Relaxed structures: I-42d CuInS2(101) on P-4m2 AlInAs2(100) [zincblende (110)]

3 cells of CuInS2(101) on 4 of AlInAs2(100), with [1-3-1] along [021]; the film is strained by +0.4% and −4.8% in the plane and +2.1% along its normal. The learned potential PET-MAD placed the film on the substrate, for up to three pairs of terminations. DFT then relaxed up to 6 Å on each side of the interface, with the rest of the substrate held and the rest of the film rigid, and the same atoms of each slab alone.

The interface (24 Al, 48 As, 30 Cu, 54 In and 60 S atoms), relaxed in r2SCAN+rVV10:
216
Lattice="8.2796 5.8982 0 -8.2796 5.8982 0 0 0 64" pbc="T T F"
As -2.072 4.077 7.614
As 2.068 4.077 7.614
As -2.072 9.975 7.614
As 2.068 9.975 7.614
In -4.142 5.458 8.268
In -0.002 5.458 8.268
In 4.138 5.458 8.268
In -0.002 11.357 8.268
Al -2.068 2.947 9.795
Al 2.072 2.947 9.795
Al -2.068 8.846 9.795
Al 2.072 8.846 9.795
As 0.001 1.599 9.86
As -4.139 7.498 9.86
As 0.001 7.498 9.86
As 4.141 7.498 9.86
As -2.066 4.267 11.917
As 2.073 4.267 11.917
As -2.066 10.165 11.917
As 2.073 10.165 11.917
In -4.136 5.884 11.956
In 0.004 5.884 11.956
In 4.144 5.884 11.956
In 0.004 11.782 11.956
As 0 1.601 14.001
Al -2.07 2.949 14.001
Al 2.07 2.949 14.001
As -4.14 7.499 14.001
As 0 7.499 14.001
As 4.14 7.499 14.001
Al -2.07 8.847 14.001
Al 2.07 8.847 14.001
In 0 0 16.071
As -2.07 4.297 16.071
As 2.07 4.297 16.071
In -4.14 5.898 16.071
In 0 5.898 16.071
In 4.14 5.898 16.071
As -2.07 10.195 16.071
As 2.07 10.195 16.071
As 0 1.601 18.141
Al -2.07 2.949 18.141
Al 2.07 2.949 18.141
As -4.14 7.499 18.141
As 0 7.499 18.141
As 4.14 7.499 18.141
Al -2.07 8.847 18.141
Al 2.07 8.847 18.141
In 0 0 20.211
As -2.07 4.297 20.211
As 2.07 4.297 20.211
In -4.14 5.898 20.211
In 0 5.898 20.211
In 4.14 5.898 20.211
As -2.07 10.195 20.211
As 2.07 10.195 20.211
As 0 1.601 22.281
Al -2.07 2.949 22.281
Al 2.07 2.949 22.281
As -4.14 7.499 22.281
As 0 7.499 22.281
As 4.14 7.499 22.281
Al -2.07 8.847 22.281
Al 2.07 8.847 22.281
In 0 0 24.351
As -2.07 4.297 24.351
As 2.07 4.297 24.351
In -4.14 5.898 24.351
In 0 5.898 24.351
In 4.14 5.898 24.351
As -2.07 10.195 24.351
As 2.07 10.195 24.351
As -0.022 1.663 26.386
As -4.115 7.547 26.366
Al -2.03 8.835 26.378
Al 2.058 8.794 26.355
Al -2.103 2.98 26.494
Al 2.067 2.972 26.466
As -0.004 7.425 26.457
As 4.13 7.469 26.455
As -6.136 4.482 28.208
In -4.006 5.94 28.399
In 8.267 5.893 28.369
As -2.098 10.266 28.364
In 3.994 5.812 28.502
In 0.047 5.87 28.616
As 2.015 4.125 28.666
As -2.066 4.222 28.717
Al 2.147 9.081 30.204
As -4.02 7.636 30.396
Al -1.947 8.958 30.411
As -0.028 1.452 30.546
As 0.143 7.728 30.459
As 3.837 7.376 30.6
Al -2.248 2.599 30.714
Al 1.993 2.839 30.995
S 0.666 4.531 31.953
S -5.79 4.654 32.007
S 5.803 4.554 32.074
In 1.886 6.687 32.45
In -3.907 6.289 32.583
In 7.501 6.262 32.735
S -2.363 2.419 33.183
S 2.773 2.216 33.398
S 0.17 8.056 33.693
In 4.375 3.997 34.041
In -0.772 4.157 33.964
In 1.609 9.877 34.23
S -2.497 5.859 34.604
S 3.132 6.018 34.634
S -8.014 5.948 34.917
Cu 4.577 7.709 35.072
Cu 1.68 1.786 35.338
Cu -1.155 7.525 35.426
S -4.963 3.549 35.931
S -2.323 9.414 35.886
S 0.537 3.641 35.964
Cu 1.886 5.446 36.447
Cu -3.712 5.383 36.488
Cu 7.143 5.33 36.599
S -5.199 7.046 37.021
S 5.787 7.107 36.979
S 0.325 7.022 37.069
In -1.032 3.037 37.777
In -3.792 8.936 37.777
In 1.728 8.936 37.777
S -2.62 4.812 38.418
S 2.9 4.812 38.418
S 0.14 10.71 38.418
In -6.547 6.586 39.062
In -1.028 6.586 39.062
In 4.492 6.586 39.062
S 0.281 2.525 39.817
S -2.478 8.423 39.817
S 3.041 8.423 39.817
Cu -3.765 4.207 40.3
Cu 1.754 4.207 40.3
Cu -1.006 10.106 40.3
S -5.06 5.971 40.935
S 0.46 5.971 40.935
S 5.98 5.971 40.935
Cu -1.01 1.843 41.57
Cu -3.77 7.741 41.57
Cu 1.75 7.741 41.57
S -2.48 3.519 42.05
S 3.04 3.519 42.05
S 0.28 9.418 42.05
In -6.552 5.36 42.809
In -1.032 5.36 42.809
In 4.488 5.36 42.809
S 0.14 1.236 43.45
S -2.62 7.135 43.45
S 2.9 7.135 43.45
In -3.788 3.011 44.094
In 1.732 3.011 44.094
In -1.028 8.909 44.094
S -5.238 4.848 44.849
S 0.282 4.848 44.849
S 5.801 4.848 44.849
Cu -3.765 6.53 45.332
Cu 1.754 6.53 45.332
Cu 7.274 6.53 45.332
S -2.3 2.395 45.967
S 3.22 2.395 45.967
S 0.46 8.294 45.967
Cu -1.01 4.165 46.602
Cu 4.51 4.165 46.602
Cu 1.75 10.063 46.602
S -8 5.842 47.082
S -2.48 5.842 47.082
S 3.04 5.842 47.082
In 1.728 1.784 47.841
In -1.032 7.683 47.841
In 4.488 7.683 47.841
S 0.14 3.559 48.482
S -2.62 9.457 48.482
S 2.9 9.457 48.482
In -3.788 5.333 49.126
In 1.732 5.333 49.126
In 7.252 5.333 49.126
S -5.238 7.17 49.881
S 0.281 7.17 49.881
S 5.801 7.17 49.881
Cu -1.006 2.954 50.364
Cu -3.766 8.852 50.364
Cu 1.754 8.852 50.364
S -2.3 4.718 50.999
S 3.22 4.718 50.999
S 0.46 10.616 50.999
Cu -6.569 6.524 51.617
Cu -1.05 6.524 51.617
Cu 4.47 6.524 51.617
S 0.258 2.307 52.14
S -2.501 8.205 52.14
S 3.018 8.205 52.14
In -3.827 4.161 52.856
In 1.692 4.161 52.856
In -1.067 10.059 52.856
S -5.337 6.023 53.478
S 0.183 6.023 53.478
S 5.702 6.023 53.478
In -0.95 1.839 54.296
In -3.71 7.737 54.296
In 1.81 7.737 54.296
S -2.357 3.841 54.84
S 3.163 3.841 54.84
S 0.403 9.739 54.84
Cu -6.867 5.925 55.076
Cu -1.348 5.925 55.076
Cu 4.172 5.925 55.076
Cu 1.658 2.6 55.709
Cu -1.102 8.499 55.709
Cu 4.418 8.499 55.709
S 0.158 1.273 56.401
S -2.601 7.172 56.401
S 2.918 7.172 56.401

The strained slab of I-42d CuInS2(101) alone (30 Cu, 30 In and 60 S atoms), relaxed in r2SCAN+rVV10:
120
Lattice="8.2796 5.8982 0 -8.2796 5.8982 0 0 0 38.4" pbc="T T F"
S -5.205 4.519 6.989
S 0.315 4.519 6.989
S 5.834 4.519 6.989
In -4.145 6.229 8.237
In 1.375 6.23 8.237
In 6.895 6.229 8.237
S -2.708 2.342 8.253
S 2.812 2.341 8.253
S 0.052 8.24 8.253
In -1.052 3.987 8.927
In 4.467 3.987 8.927
In 1.708 9.885 8.927
S -7.861 5.946 9.83
S -2.342 5.946 9.83
S 3.178 5.946 9.83
Cu 1.825 1.829 10.233
Cu -0.935 7.728 10.233
Cu 4.584 7.728 10.233
S 0.458 3.556 10.875
S -2.302 9.454 10.875
S 3.218 9.454 10.875
Cu -3.778 5.343 11.493
Cu 1.742 5.343 11.493
Cu 7.262 5.343 11.493
S -5.204 7.061 12.019
S 0.316 7.061 12.019
S 5.836 7.061 12.019
In -1.033 3.045 12.768
In -3.793 8.943 12.768
In 1.727 8.943 12.768
S -2.621 4.819 13.409
S 2.899 4.819 13.409
S 0.139 10.717 13.409
In -6.548 6.594 14.052
In -1.029 6.594 14.052
In 4.491 6.594 14.052
S 0.28 2.533 14.808
S -2.479 8.431 14.808
S 3.04 8.431 14.808
Cu -3.767 4.215 15.29
Cu 1.753 4.215 15.29
Cu -1.007 10.113 15.29
S -5.061 5.979 15.926
S 0.459 5.979 15.926
S 5.979 5.979 15.926
Cu -1.011 1.85 16.56
Cu -3.771 7.748 16.56
Cu 1.749 7.748 16.56
S -2.481 3.527 17.041
S 3.039 3.527 17.041
S 0.279 9.425 17.041
In -6.553 5.367 17.8
In -1.033 5.367 17.8
In 4.487 5.367 17.8
S 0.139 1.244 18.441
S -2.621 7.142 18.441
S 2.899 7.142 18.441
In -3.789 3.018 19.084
In 1.731 3.018 19.084
In -1.029 8.916 19.084
S -5.239 4.855 19.84
S 0.28 4.855 19.84
S 5.8 4.855 19.84
Cu -3.767 6.537 20.322
Cu 1.753 6.537 20.322
Cu 7.273 6.537 20.322
S -2.301 2.403 20.958
S 3.219 2.403 20.958
S 0.459 8.301 20.958
Cu -1.011 4.173 21.592
Cu 4.509 4.173 21.592
Cu 1.749 10.071 21.592
S -8.001 5.849 22.073
S -2.481 5.849 22.073
S 3.039 5.849 22.073
In 1.727 1.792 22.832
In -1.033 7.69 22.832
In 4.487 7.69 22.832
S 0.139 3.566 23.473
S -2.621 9.464 23.473
S 2.899 9.464 23.473
In -3.789 5.341 24.116
In 1.731 5.341 24.116
In 7.251 5.341 24.116
S -5.239 7.178 24.872
S 0.28 7.178 24.872
S 5.8 7.178 24.872
Cu -1.007 2.962 25.354
Cu -3.767 8.86 25.354
Cu 1.753 8.86 25.354
S -2.301 4.725 25.99
S 3.219 4.725 25.99
S 0.459 10.623 25.99
Cu -6.57 6.532 26.608
Cu -1.051 6.532 26.608
Cu 4.469 6.532 26.608
S 0.257 2.314 27.131
S -2.502 8.213 27.131
S 3.017 8.213 27.131
In -3.828 4.168 27.847
In 1.691 4.168 27.847
In -1.069 10.067 27.847
S -5.338 6.03 28.469
S 0.181 6.03 28.469
S 5.701 6.03 28.469
In -0.951 1.847 29.287
In -3.711 7.745 29.287
In 1.809 7.745 29.287
S -2.358 3.848 29.831
S 3.162 3.848 29.831
S 0.402 9.746 29.831
Cu -6.868 5.932 30.067
Cu -1.349 5.932 30.067
Cu 4.171 5.932 30.067
Cu 1.657 2.608 30.7
Cu -1.103 8.506 30.7
Cu 4.417 8.506 30.7
S 0.157 1.281 31.391
S -2.603 7.179 31.391
S 2.917 7.179 31.391

The interface (24 Al, 48 As, 30 Cu, 54 In and 60 S atoms), relaxed in r2SCAN+rVV10:
216
Lattice="8.2796 5.8982 0 -8.2796 5.8982 0 0 0 64" pbc="T T F"
As -2.072 4.077 7.607
As 2.068 4.077 7.607
As -2.072 9.975 7.607
As 2.068 9.975 7.607
In -4.142 5.458 8.262
In -0.002 5.458 8.262
In 4.138 5.458 8.262
In -0.002 11.357 8.262
Al -2.068 2.947 9.789
Al 2.072 2.947 9.789
Al -2.068 8.846 9.789
Al 2.072 8.846 9.789
As 0.001 1.599 9.853
As -4.139 7.498 9.853
As 0.001 7.498 9.853
As 4.141 7.498 9.853
As -2.066 4.267 11.911
As 2.073 4.267 11.911
In -4.136 5.884 11.949
In 0.004 5.884 11.949
In 4.144 5.884 11.949
As -2.066 10.165 11.911
As 2.073 10.165 11.911
In 0.004 11.782 11.949
As 0 1.601 13.994
Al -2.07 2.949 13.994
Al 2.07 2.949 13.994
As -4.14 7.499 13.994
As 0 7.499 13.994
As 4.14 7.499 13.994
Al -2.07 8.847 13.994
Al 2.07 8.847 13.994
In 0 0 16.064
As -2.07 4.297 16.064
As 2.07 4.297 16.064
In -4.14 5.898 16.064
In 0 5.898 16.064
In 4.14 5.898 16.064
As -2.07 10.195 16.064
As 2.07 10.195 16.064
As 0 1.601 18.134
Al -2.07 2.949 18.134
Al 2.07 2.949 18.134
As -4.14 7.499 18.134
As 0 7.499 18.134
As 4.14 7.499 18.134
Al -2.07 8.847 18.134
Al 2.07 8.847 18.134
In 0 0 20.204
As -2.07 4.297 20.204
As 2.07 4.297 20.204
In -4.14 5.898 20.204
In 0 5.898 20.204
In 4.14 5.898 20.204
As -2.07 10.195 20.204
As 2.07 10.195 20.204
As 0 1.601 22.274
Al -2.07 2.949 22.274
Al 2.07 2.949 22.274
As -4.14 7.499 22.274
As 0 7.499 22.274
As 4.14 7.499 22.274
Al -2.07 8.847 22.274
Al 2.07 8.847 22.274
In 0 0 24.344
As -2.07 4.297 24.344
As 2.07 4.297 24.344
In -4.14 5.898 24.344
In 0 5.898 24.344
In 4.14 5.898 24.344
As -2.07 10.195 24.344
As 2.07 10.195 24.344
As 0.021 1.568 26.444
Al -2.033 2.942 26.405
Al 2.054 2.99 26.42
As -4.17 7.501 26.395
As -0.022 7.497 26.429
As 4.168 7.487 26.44
Al -2.099 8.835 26.385
Al 2.074 8.788 26.367
As -2.015 4.333 28.443
In -4.163 5.804 28.391
As 2.098 10.069 28.436
As -2.123 10.192 28.434
As 2.037 4.477 28.455
In 0.045 11.656 28.459
In 4.193 5.989 28.609
In -0.079 6.057 28.63
Al 1.954 2.587 29.946
Al -1.818 2.921 30.435
Al -2.386 8.787 30.417
As -4.313 7.328 30.465
As 0.048 1.334 30.601
Al 2.08 8.837 30.562
As 4.319 7.614 30.716
As -0.138 7.718 30.74
Cu -4.648 5.85 32.2
Cu 0.195 5.99 32.238
Cu 5.646 6.347 32.249
S -0.774 3.986 32.277
S 5.509 4.045 32.368
S 2.446 9.937 32.521
Cu 0.616 2.218 32.886
Cu -1.466 7.987 32.885
Cu 3.654 7.888 33.057
S 2.115 6.218 33.45
S -0.786 0.565 33.673
S -3.129 6.496 33.702
In 3.66 4.341 34.026
In 0.705 10.46 34.209
In -2.014 4.412 34.364
S 1.968 2.641 34.677
S -3.609 2.646 34.977
S -0.64 8.547 34.965
In 0.871 6.687 35.543
In -4.734 6.824 35.555
In 6.186 6.737 35.72
S 4.805 4.786 36.241
S -0.571 4.846 36.331
S -6.171 4.96 36.255
Cu 0.913 3.13 36.698
Cu -1.926 9.08 36.779
Cu 3.491 9.152 36.843
S -0.432 1.384 37.431
S -3.192 7.283 37.431
S 2.328 7.283 37.431
Cu -7.422 5.513 38.065
Cu -1.902 5.513 38.065
Cu 3.618 5.513 38.065
S -3.372 3.836 38.545
S 2.148 3.836 38.545
S -0.612 9.734 38.545
In -1.924 1.996 39.304
In -4.684 7.894 39.304
In 0.836 7.894 39.304
S -6.272 6.119 39.946
S -0.752 6.119 39.946
S 4.768 6.119 39.946
In -4.68 4.345 40.589
In 0.84 4.345 40.589
In -1.92 10.243 40.589
S -0.611 2.508 41.344
S -3.37 8.406 41.344
S 2.149 8.406 41.344
Cu 0.862 0.825 41.827
Cu -1.898 6.724 41.827
Cu 3.622 6.724 41.827
S -3.192 4.96 42.463
S 2.328 4.96 42.463
S -0.432 10.858 42.463
Cu -1.902 3.19 43.097
Cu 3.618 3.19 43.097
Cu 0.858 9.088 43.097
S -6.132 7.412 43.577
S -0.612 7.412 43.577
S 4.908 7.412 43.577
In -4.684 5.571 44.336
In 0.836 5.571 44.336
In 6.356 5.571 44.336
S -0.752 3.797 44.978
S 4.768 3.797 44.978
S 2.008 9.695 44.978
In 0.84 2.022 45.621
In -1.92 7.92 45.621
In 3.6 7.92 45.621
S -3.37 6.083 46.377
S 2.149 6.083 46.377
S 7.669 6.083 46.377
Cu -1.898 4.401 46.859
Cu 3.622 4.401 46.859
Cu 0.862 10.299 46.859
S -3.192 2.638 47.495
S 2.328 2.638 47.495
S -0.432 8.536 47.495
Cu -4.662 6.766 48.129
Cu 0.858 6.766 48.129
Cu 6.378 6.766 48.129
S -6.132 5.089 48.609
S -0.612 5.089 48.609
S 4.908 5.089 48.609
In 0.836 3.249 49.368
In -1.924 9.147 49.368
In 3.596 9.147 49.368
S -0.752 1.474 50.01
S -3.512 7.372 50.01
S 2.008 7.372 50.01
In -7.439 5.598 50.653
In -1.92 5.598 50.653
In 3.6 5.598 50.653
S -3.334 3.717 51.388
S 2.185 3.717 51.388
S -0.575 9.615 51.388
Cu -1.927 1.992 51.923
Cu -4.687 7.89 51.923
Cu 0.833 7.89 51.923
S -5.948 6.093 52.543
S -0.428 6.093 52.543
S 5.091 6.093 52.543
Cu -4.556 4.373 53.197
Cu 0.963 4.373 53.197
Cu -1.796 10.272 53.197
S -0.467 2.602 53.575
S -3.227 8.5 53.575
S 2.293 8.5 53.575
In 0.81 0.642 54.486
In -1.95 6.541 54.486
In 3.57 6.541 54.486
In -2.288 2.873 55.144
In 3.232 2.873 55.144
In 0.472 8.771 55.144
S -3.588 4.893 55.186
S 1.931 4.893 55.186
S -0.829 10.791 55.186
S -6.082 7.066 56.414
S -0.562 7.066 56.414
S 4.957 7.066 56.414

The strained slab of I-42d CuInS2(101) alone (30 Cu, 30 In and 60 S atoms), relaxed in r2SCAN+rVV10:
120
Lattice="8.2796 5.8982 0 -8.2796 5.8982 0 0 0 38.4" pbc="T T F"
S -0.73 3.827 6.998
S 4.789 3.827 6.998
S 2.029 9.726 6.998
Cu -4.751 5.167 7.654
Cu 0.769 5.167 7.654
Cu 6.289 5.167 7.654
Cu 0.516 2.585 8.33
Cu -2.244 8.483 8.33
Cu 3.276 8.483 8.33
S -0.492 0.497 8.552
S -3.252 6.395 8.552
S 2.268 6.395 8.552
In -1.822 4.413 9.116
In 3.698 4.413 9.116
In 0.938 10.311 9.116
S -3.463 2.701 9.912
S 2.057 2.701 9.912
S -0.703 8.6 9.912
In -4.713 6.732 10.549
In 0.807 6.732 10.549
In 6.326 6.732 10.549
S -6.147 4.881 11.275
S -0.628 4.881 11.275
S 4.892 4.881 11.275
Cu 0.829 3.197 11.782
Cu -1.931 9.095 11.782
Cu 3.589 9.095 11.782
S -0.429 1.391 12.409
S -3.189 7.289 12.409
S 2.331 7.289 12.409
Cu -7.418 5.519 13.043
Cu -1.899 5.519 13.043
Cu 3.621 5.519 13.043
S -3.369 3.842 13.523
S 2.151 3.842 13.523
S -0.609 9.741 13.523
In -1.921 2.002 14.282
In -4.681 7.9 14.282
In 0.839 7.9 14.282
S -6.268 6.125 14.924
S -0.749 6.125 14.924
S 4.771 6.125 14.924
In -4.676 4.351 15.567
In 0.843 4.351 15.567
In -1.916 10.249 15.567
S -0.607 2.514 16.322
S -3.367 8.412 16.322
S 2.153 8.412 16.322
Cu 0.866 0.832 16.805
Cu -1.894 6.73 16.805
Cu 3.625 6.73 16.805
S -3.189 4.966 17.441
S 2.331 4.966 17.441
S -0.429 10.864 17.441
Cu -1.899 3.196 18.075
Cu 3.621 3.196 18.075
Cu 0.861 9.095 18.075
S -6.128 7.418 18.555
S -0.609 7.418 18.555
S 4.911 7.418 18.555
In -4.681 5.577 19.314
In 0.839 5.577 19.314
In 6.359 5.577 19.314
S -0.749 3.803 19.956
S 4.771 3.803 19.956
S 2.011 9.701 19.956
In 0.843 2.028 20.599
In -1.916 7.927 20.599
In 3.603 7.927 20.599
S -3.367 6.09 21.354
S 2.153 6.09 21.354
S 7.673 6.09 21.354
Cu -1.894 4.407 21.837
Cu 3.625 4.407 21.837
Cu 0.865 10.306 21.837
S -3.188 2.644 22.473
S 2.331 2.644 22.473
S -0.429 8.542 22.473
Cu -4.658 6.772 23.107
Cu 0.861 6.772 23.107
Cu 6.381 6.772 23.107
S -6.128 5.095 23.587
S -0.609 5.095 23.587
S 4.911 5.095 23.587
In 0.839 3.255 24.346
In -1.921 9.153 24.346
In 3.599 9.153 24.346
S -0.749 1.48 24.988
S -3.508 7.378 24.988
S 2.011 7.378 24.988
In -7.436 5.604 25.631
In -1.916 5.604 25.631
In 3.603 5.604 25.631
S -3.331 3.723 26.366
S 2.189 3.723 26.366
S -0.571 9.621 26.366
Cu -1.924 1.998 26.901
Cu -4.684 7.896 26.901
Cu 0.836 7.896 26.901
S -5.945 6.1 27.521
S -0.425 6.1 27.521
S 5.095 6.1 27.521
Cu -4.553 4.38 28.175
Cu 0.967 4.38 28.175
Cu -1.793 10.278 28.175
S -0.463 2.608 28.553
S -3.223 8.506 28.553
S 2.297 8.506 28.553
In 0.814 0.649 29.464
In -1.946 6.547 29.464
In 3.574 6.547 29.464
In -2.284 2.879 30.122
In 3.235 2.879 30.122
In 0.476 8.777 30.122
S -3.585 4.899 30.163
S 1.935 4.899 30.163
S -0.825 10.797 30.163
S -6.079 7.072 31.392
S -0.559 7.072 31.392
S 4.961 7.072 31.392

The interface (24 Al, 48 As, 30 Cu, 54 In and 60 S atoms), relaxed in r2SCAN+rVV10:
216
Lattice="8.2796 5.8982 0 -8.2796 5.8982 0 0 0 64" pbc="T T F"
As -0.004 1.471 7.456
As -4.144 7.369 7.456
As -0.004 7.369 7.456
As 4.136 7.369 7.456
Al -2.074 2.555 8.199
Al 2.066 2.555 8.199
Al -2.074 8.454 8.199
Al 2.066 8.454 8.199
In 0.002 0.035 9.688
In -4.138 5.933 9.688
In 0.002 5.933 9.688
In 4.142 5.933 9.688
As -2.07 4.321 9.867
As 2.07 4.321 9.867
As -2.07 10.22 9.867
As 2.07 10.22 9.867
As 0 1.577 11.854
Al -2.07 2.933 11.909
Al 2.07 2.933 11.909
As -4.14 7.475 11.854
As 0 7.475 11.854
As 4.14 7.475 11.854
Al -2.07 8.831 11.909
Al 2.07 8.831 11.909
In 0 0 13.952
As -2.07 4.297 13.952
As 2.07 4.297 13.952
In -4.14 5.898 13.952
In 0 5.898 13.952
In 4.14 5.898 13.952
As -2.07 10.195 13.952
As 2.07 10.195 13.952
As 0 1.601 16.022
Al -2.07 2.949 16.022
Al 2.07 2.949 16.022
As -4.14 7.499 16.022
As 0 7.499 16.022
As 4.14 7.499 16.022
Al -2.07 8.847 16.022
Al 2.07 8.847 16.022
In 0 0 18.091
As -2.07 4.297 18.091
As 2.07 4.297 18.091
In -4.14 5.898 18.091
In 0 5.898 18.091
In 4.14 5.898 18.091
As -2.07 10.195 18.091
As 2.07 10.195 18.091
As 0 1.601 20.161
Al -2.07 2.949 20.161
Al 2.07 2.949 20.161
As -4.14 7.499 20.161
As 0 7.499 20.161
As 4.14 7.499 20.161
Al -2.07 8.847 20.161
Al 2.07 8.847 20.161
In 0 0 22.231
As -2.07 4.297 22.231
As 2.07 4.297 22.231
In -4.14 5.898 22.231
In 0 5.898 22.231
In 4.14 5.898 22.231
As -2.07 10.195 22.231
As 2.07 10.195 22.231
As 0 1.601 24.301
Al -2.07 2.949 24.301
Al 2.07 2.949 24.301
As -4.14 7.499 24.301
As 0 7.499 24.301
As 4.14 7.499 24.301
Al -2.07 8.847 24.301
Al 2.07 8.847 24.301
In -4.112 5.88 26.339
As 2.097 10.194 26.349
As -2.071 10.264 26.31
As -2.072 4.255 26.376
As 2.066 4.306 26.38
In -8.255 5.905 26.38
In -0.011 5.88 26.355
In 4.122 5.949 26.464
As -4.138 7.63 28.281
Al -2.045 8.878 28.318
Al 1.975 2.89 28.41
As 0.045 7.593 28.353
Al 2.163 8.849 28.414
As -0.055 1.538 28.488
Al -2.083 2.995 28.519
As 4.153 7.412 28.692
In -3.882 5.998 30.233
As -5.99 4.476 30.321
In -0.008 5.865 30.258
As -2.006 10.137 30.422
As 1.903 4.096 30.548
As -2.052 4.286 30.575
In 0.067 11.711 30.589
In 4.013 5.616 30.757
S -1.01 1.554 32.184
S 1.434 7.152 32.208
S -4.209 7.489 32.259
In 2.687 9.258 32.676
In 0.527 3.432 32.787
In -2.427 9.126 32.797
S 4.31 5.166 33.447
S -1.206 5.033 33.62
S -7.028 5.101 33.674
In 5.847 6.973 34.159
In -5.367 6.761 34.303
In 0.23 6.832 34.336
S -4.036 2.899 34.662
S 1.667 2.899 34.94
S -1.225 8.751 34.927
Cu 3.09 4.637 35.334
Cu -2.522 4.471 35.375
Cu 0.164 10.448 35.566
S -3.729 6.304 36.074
S 1.841 6.394 36.123
S 7.275 6.433 36.086
Cu 3.13 8.239 36.592
Cu 0.305 2.329 36.665
Cu -2.541 8.15 36.694
S -1.193 3.974 37.178
S 4.342 3.988 37.157
S 1.598 9.85 37.199
In -5.276 5.852 37.931
In 0.244 5.852 37.931
In 5.764 5.852 37.931
S 1.416 1.728 38.572
S -1.344 7.627 38.572
S 4.176 7.627 38.572
In -2.512 3.503 39.216
In 3.008 3.503 39.216
In 0.248 9.401 39.216
S -3.962 5.34 39.971
S 1.557 5.34 39.971
S 7.077 5.34 39.971
Cu 0.27 1.124 40.453
Cu -2.49 7.022 40.453
Cu 3.03 7.022 40.453
S -1.024 2.888 41.089
S -3.784 8.786 41.089
S 1.736 8.786 41.089
Cu -5.254 4.657 41.724
Cu 0.266 4.657 41.724
Cu 5.786 4.657 41.724
S -6.724 6.334 42.204
S -1.204 6.334 42.204
S 4.316 6.334 42.204
In -2.516 2.276 42.963
In 3.004 2.276 42.963
In 0.244 8.175 42.963
S -4.104 4.051 43.604
S 1.416 4.051 43.604
S -1.344 9.949 43.604
In -8.031 5.825 44.248
In -2.512 5.825 44.248
In 3.008 5.825 44.248
S -1.202 1.764 45.003
S -3.962 7.662 45.003
S 1.557 7.662 45.003
Cu 0.27 3.446 45.486
Cu -2.49 9.345 45.486
Cu 3.03 9.345 45.486
S -6.544 5.21 46.121
S -1.024 5.21 46.121
S 4.496 5.21 46.121
Cu -5.254 6.98 46.756
Cu 0.266 6.98 46.756
Cu 5.786 6.98 46.756
S 1.556 2.758 47.236
S -1.204 8.656 47.236
S 4.316 8.656 47.236
In -2.516 4.599 47.995
In 3.004 4.599 47.995
In 0.244 10.497 47.995
S -4.104 6.373 48.636
S 1.416 6.373 48.636
S 6.936 6.373 48.636
In 0.248 2.25 49.28
In -2.512 8.148 49.28
In 3.008 8.148 49.28
S -1.202 4.087 50.035
S 4.317 4.087 50.035
S 1.557 9.985 50.035
Cu -5.25 5.769 50.518
Cu 0.27 5.769 50.518
Cu 5.79 5.769 50.518
S 1.736 1.634 51.153
S -1.024 7.533 51.153
S 4.496 7.532 51.153
Cu -2.534 3.441 51.771
Cu 2.986 3.441 51.771
Cu 0.226 9.339 51.771
S -3.985 5.122 52.294
S 1.534 5.122 52.294
S 7.054 5.122 52.294
In 0.208 1.077 53.01
In -2.551 6.976 53.01
In 2.968 6.976 53.01
S -1.301 2.939 53.632
S -4.061 8.838 53.632
S 1.458 8.838 53.632
In -5.194 4.654 54.45
In 0.326 4.654 54.45
In 5.846 4.654 54.45
S -6.6 6.655 54.994
S -1.081 6.655 54.994
S 4.439 6.655 54.994
Cu -2.832 2.841 55.23
Cu 2.688 2.841 55.23
Cu -0.072 8.739 55.23
Cu -2.586 5.415 55.864
Cu 2.934 5.415 55.864
Cu 0.174 11.313 55.864
S -4.085 4.088 56.554
S 1.434 4.088 56.554
S -1.326 9.986 56.554
